Relaxed structures from a DFT study of one Cr atom on free-standing monolayer 1H-MoS2 with a 21.8° tilt boundary of pentagons and heptagons, with S-S bonds

They can include metastable forms and reference structures, such as a clean host or a free molecule. Learned potentials proposed many of the starting structures, and made any amorphous part.

A slab (CrMo40S80), relaxed in r2SCAN+rVV10:
121
Lattice="16.932 0 0 0 20.971 0 0 0 17" pbc="T T F"
S 2.375 8.18 6.728
S 10.815 8.192 6.723
S 5.468 9.029 6.685
S 13.916 9.038 6.674
S 5.468 11.941 6.684
S 13.916 11.932 6.673
S 2.375 12.791 6.727
S 10.815 12.778 6.722
S 3.738 0 6.835
S 6.631 1.037 6.759
S 4.17 3.04 6.832
S 7.281 3.957 6.839
S 1.805 4.984 6.829
S 10.265 4.995 6.807
S 4.817 6.033 6.804
S 13.262 6.059 6.804
S 7.919 7.148 6.794
S 16.387 7.194 6.785
S 8.403 10.485 6.786
S 16.869 10.485 6.771
S 7.919 13.823 6.792
S 16.387 13.776 6.784
S 4.817 14.937 6.803
S 13.262 14.912 6.802
S 1.805 15.986 6.827
S 10.265 15.976 6.806
S 7.281 17.014 6.838
S 4.17 17.931 6.83
S 6.63 19.934 6.758
S 9.73 1.771 6.913
S 12.69 3.029 6.875
S 15.724 4.048 6.866
S 15.724 16.923 6.865
S 12.69 17.942 6.873
S 9.73 19.201 6.912
S 12.221 0 6.975
S 15.124 1.058 7.003
S 1.185 1.775 7.015
S 1.185 19.196 7.015
S 15.124 19.913 7.002
Mo 2.989 6.411 8.347
Mo 11.428 6.428 8.339
Mo 6.092 7.387 8.32
Mo 14.546 7.417 8.315
Mo 0.612 8.691 8.296
Mo 9.064 8.668 8.304
Mo 3.759 9.326 8.29
Mo 12.209 9.33 8.285
Mo 6.496 10.485 8.293
Mo 14.954 10.485 8.281
Mo 3.759 11.645 8.29
Mo 12.209 11.641 8.284
Mo 0.612 12.28 8.295
Mo 9.064 12.303 8.303
Mo 6.091 13.584 8.319
Mo 14.546 13.553 8.314
Mo 11.428 14.542 8.338
Mo 2.989 14.56 8.346
Mo 4.822 1.411 8.429
Mo 7.953 2.239 8.414
Mo 2.409 3.3 8.441
Mo 10.878 3.309 8.417
Mo 5.44 4.352 8.383
Mo 13.888 4.426 8.418
Mo 8.486 5.396 8.356
Mo 0.03 5.477 8.364
Mo 0.03 15.494 8.362
Mo 8.486 15.574 8.354
Mo 13.888 16.544 8.416
Mo 5.44 16.618 8.382
Mo 2.409 17.671 8.44
Mo 10.878 17.662 8.416
Mo 7.953 18.732 8.413
Mo 4.822 19.559 8.428
Mo 2.068 0 8.465
Mo 10.407 0 8.482
Mo 13.264 1.45 8.559
Mo 16.318 2.458 8.558
Mo 16.318 18.512 8.557
Mo 13.264 19.521 8.558
Cr 16.559 0 9.818
S 8.393 10.486 9.81
S 16.858 10.486 9.803
S 7.286 4.008 9.927
S 1.802 5.081 9.942
S 10.248 5.074 9.929
S 4.824 6.093 9.893
S 13.249 6.157 9.904
S 7.916 7.195 9.856
S 16.385 7.265 9.856
S 2.37 8.242 9.887
S 10.817 8.248 9.89
S 5.457 9.055 9.912
S 13.909 9.072 9.907
S 5.457 11.916 9.911
S 13.909 11.899 9.906
S 2.37 12.729 9.886
S 10.817 12.723 9.889
S 16.385 13.705 9.855
S 7.916 13.776 9.855
S 13.249 14.814 9.902
S 4.824 14.878 9.892
S 1.802 15.89 9.941
S 10.248 15.897 9.928
S 7.285 16.962 9.926
S 3.781 -0.001 10.043
S 1.248 1.789 10.042
S 9.704 1.831 9.965
S 4.217 3.086 10.007
S 12.617 3.171 10.047
S 15.735 4.246 10
S 15.735 16.724 9.998
S 12.617 17.799 10.046
S 4.217 17.884 10.006
S 9.703 19.139 9.964
S 1.248 19.181 10.041
S 12.167 -0.001 10.094
S 6.647 1.039 10.083
S 6.647 19.931 10.082
S 14.982 1.471 10.327
S 14.982 19.499 10.326

A slab (CrMo40S80), relaxed in r2SCAN+rVV10:
121
Lattice="16.932 0 0 0 20.971 0 0 0 17" pbc="T T F"
S 2.37 8.186 6.739
S 10.816 8.189 6.737
S 5.465 9.033 6.694
S 13.916 9.035 6.689
S 5.464 11.938 6.694
S 13.916 11.935 6.689
S 2.37 12.785 6.74
S 10.816 12.781 6.737
S 6.624 1.049 6.816
S 7.266 4.001 6.842
S 1.806 4.991 6.845
S 10.257 4.991 6.826
S 4.81 6.046 6.817
S 13.262 6.052 6.821
S 7.918 7.164 6.805
S 16.387 7.191 6.802
S 8.401 10.485 6.796
S 16.866 10.485 6.786
S 7.918 13.806 6.806
S 16.387 13.78 6.802
S 4.809 14.925 6.818
S 13.261 14.918 6.821
S 1.806 15.979 6.845
S 10.257 15.979 6.827
S 7.266 16.97 6.843
S 6.624 19.921 6.816
S 3.715 0 6.882
S 4.168 3.05 6.854
S 12.677 3.027 6.892
S 15.731 4.038 6.894
S 15.731 16.932 6.894
S 4.168 17.921 6.855
S 12.677 17.944 6.893
S 12.233 0 6.973
S 15.128 1.06 7.011
S 9.709 1.749 6.951
S 1.198 1.772 7.047
S 1.198 19.199 7.047
S 9.709 19.222 6.951
S 15.128 19.91 7.011
Mo 6.088 7.398 8.332
Mo 14.546 7.413 8.33
Mo 0.61 8.692 8.31
Mo 9.065 8.676 8.317
Mo 3.757 9.327 8.301
Mo 12.207 9.329 8.298
Mo 6.493 10.485 8.304
Mo 14.952 10.485 8.296
Mo 3.757 11.643 8.301
Mo 12.207 11.641 8.298
Mo 0.61 12.278 8.31
Mo 9.065 12.295 8.317
Mo 6.088 13.572 8.333
Mo 14.546 13.557 8.331
Mo 7.901 2.307 8.435
Mo 10.865 3.304 8.435
Mo 5.435 4.375 8.402
Mo 13.887 4.418 8.434
Mo 8.478 5.42 8.371
Mo 0.035 5.476 8.382
Mo 2.984 6.422 8.363
Mo 11.426 6.425 8.354
Mo 2.984 14.548 8.363
Mo 11.426 14.545 8.355
Mo 0.035 15.495 8.383
Mo 8.478 15.551 8.371
Mo 5.435 16.596 8.403
Mo 13.887 16.552 8.435
Mo 10.865 17.667 8.435
Mo 7.901 18.664 8.435
Mo 2.042 0 8.522
Mo 10.455 0 8.502
Mo 4.802 1.423 8.459
Mo 2.413 3.317 8.466
Mo 2.413 17.653 8.466
Mo 4.802 19.548 8.459
Mo 13.271 1.44 8.568
Mo 16.332 2.442 8.578
Mo 16.332 18.528 8.578
Mo 13.271 19.53 8.568
S 8.39 10.485 9.825
S 16.854 10.485 9.818
S 10.241 5.073 9.943
S 4.818 6.112 9.911
S 13.247 6.152 9.918
S 7.914 7.215 9.871
S 16.384 7.266 9.872
S 10.817 8.247 9.903
S 2.366 8.253 9.902
S 5.453 9.061 9.925
S 13.907 9.07 9.92
S 5.453 11.91 9.925
S 13.907 11.9 9.92
S 2.366 12.718 9.902
S 10.817 12.723 9.903
S 16.384 13.705 9.872
S 7.914 13.756 9.871
S 13.247 14.819 9.919
S 4.818 14.859 9.911
S 10.241 15.898 9.944
S 9.685 1.812 9.969
S 4.219 3.107 10.032
S 7.274 4.06 9.96
S 15.739 4.242 10.012
S 1.804 5.099 9.964
S 1.804 15.872 9.965
S 15.739 16.729 10.012
S 7.273 16.911 9.96
S 4.219 17.864 10.033
S 9.685 19.159 9.969
S 3.778 0 10.076
S 12.183 0 10.121
Cr 16.647 0 10.102
S 6.652 1.056 10.07
S 1.262 1.823 10.089
S 12.608 3.164 10.058
S 12.608 17.806 10.059
S 1.262 19.148 10.089
S 6.652 19.915 10.07
S 14.995 1.459 10.311
S 14.995 19.511 10.311

A slab (CrMo40S80, net moment 2 μB), relaxed in r2SCAN+rVV10:
121
Lattice="16.932 0 0 0 20.971 0 0 0 17" pbc="T T F"
S 3.677 0.001 6.925
S 12.329 0.002 6.936
S 6.628 1.048 6.874
S 15.151 1.42 6.875
S 4.198 3.076 6.908
S 12.653 3.137 6.925
S 7.275 4.016 6.944
S 15.732 4.296 6.935
S 10.244 5.039 6.944
S 1.813 5.086 6.944
S 13.231 6.151 6.943
S 2.368 8.24 6.909
S 10.791 8.232 6.906
S 5.457 9.045 6.883
S 13.883 9.069 6.876
S 5.457 11.922 6.88
S 13.883 11.9 6.873
S 2.368 12.729 6.905
S 10.791 12.738 6.902
S 16.376 13.668 6.948
S 13.231 14.819 6.936
S 4.82 14.892 6.947
S 1.813 15.885 6.937
S 10.243 15.933 6.938
S 15.731 16.675 6.928
S 7.274 16.954 6.938
S 12.652 17.837 6.92
S 4.197 17.896 6.903
S 15.151 19.554 6.872
S 6.627 19.922 6.872
S 9.727 1.762 6.995
S 1.221 1.862 7.006
S 4.821 6.077 6.953
S 7.907 7.183 6.961
S 16.377 7.301 6.953
S 8.383 10.484 6.976
S 16.84 10.484 6.968
S 7.907 13.786 6.956
S 1.221 19.111 7.002
S 9.725 19.213 6.993
Mo 1.926 0 8.5
Mo 10.542 0.002 8.5
Cr 15.758 0 8.501
Mo 4.788 1.419 8.501
Mo 13.361 1.51 8.501
Mo 7.915 2.291 8.501
Mo 16.354 2.615 8.502
Mo 2.427 3.344 8.502
Mo 10.869 3.312 8.501
Mo 5.44 4.37 8.501
Mo 13.877 4.499 8.501
Mo 8.471 5.418 8.5
Mo 0.041 5.585 8.501
Mo 2.995 6.454 8.5
Mo 11.407 6.456 8.499
Mo 6.089 7.402 8.498
Mo 14.531 7.458 8.498
Mo 0.608 8.728 8.497
Mo 9.048 8.676 8.497
Mo 3.747 9.338 8.496
Mo 12.175 9.34 8.496
Mo 6.49 10.485 8.495
Mo 14.932 10.486 8.495
Mo 3.746 11.632 8.494
Mo 12.175 11.632 8.493
Mo 0.608 12.242 8.494
Mo 9.048 12.295 8.493
Mo 14.53 13.513 8.493
Mo 6.088 13.568 8.493
Mo 2.994 14.516 8.494
Mo 11.406 14.515 8.493
Mo 0.04 15.385 8.494
Mo 8.47 15.553 8.494
Mo 13.876 16.472 8.495
Mo 5.439 16.6 8.495
Mo 2.426 17.626 8.496
Mo 10.868 17.66 8.496
Mo 16.353 18.356 8.497
Mo 7.912 18.676 8.497
Mo 13.36 19.461 8.498
Mo 4.786 19.551 8.498
S 9.728 1.761 10.006
S 1.221 1.861 9.997
S 4.822 6.08 10.047
S 7.907 7.186 10.035
S 16.377 7.304 10.044
S 8.383 10.486 10.014
S 16.839 10.487 10.022
S 16.376 13.668 10.039
S 7.907 13.785 10.03
S 4.82 14.891 10.041
S 1.221 19.108 9.993
S 9.725 19.211 10.002
S 3.677 -0.002 10.075
S 12.329 -0.001 10.063
S 6.629 1.046 10.128
S 15.151 1.419 10.128
S 4.199 3.076 10.095
S 12.653 3.137 10.077
S 7.276 4.017 10.058
S 15.732 4.298 10.068
S 10.244 5.04 10.056
S 1.814 5.088 10.058
S 13.231 6.154 10.057
S 2.368 8.243 10.086
S 10.791 8.235 10.088
S 5.457 9.049 10.11
S 13.883 9.072 10.116
S 5.456 11.924 10.108
S 13.882 11.901 10.114
S 2.368 12.729 10.082
S 10.791 12.738 10.084
S 13.23 14.818 10.05
S 1.812 15.883 10.052
S 10.243 15.931 10.05
S 15.731 16.672 10.062
S 7.274 16.951 10.053
S 12.652 17.833 10.072
S 4.197 17.893 10.09
S 15.15 19.55 10.125
S 6.627 19.919 10.125
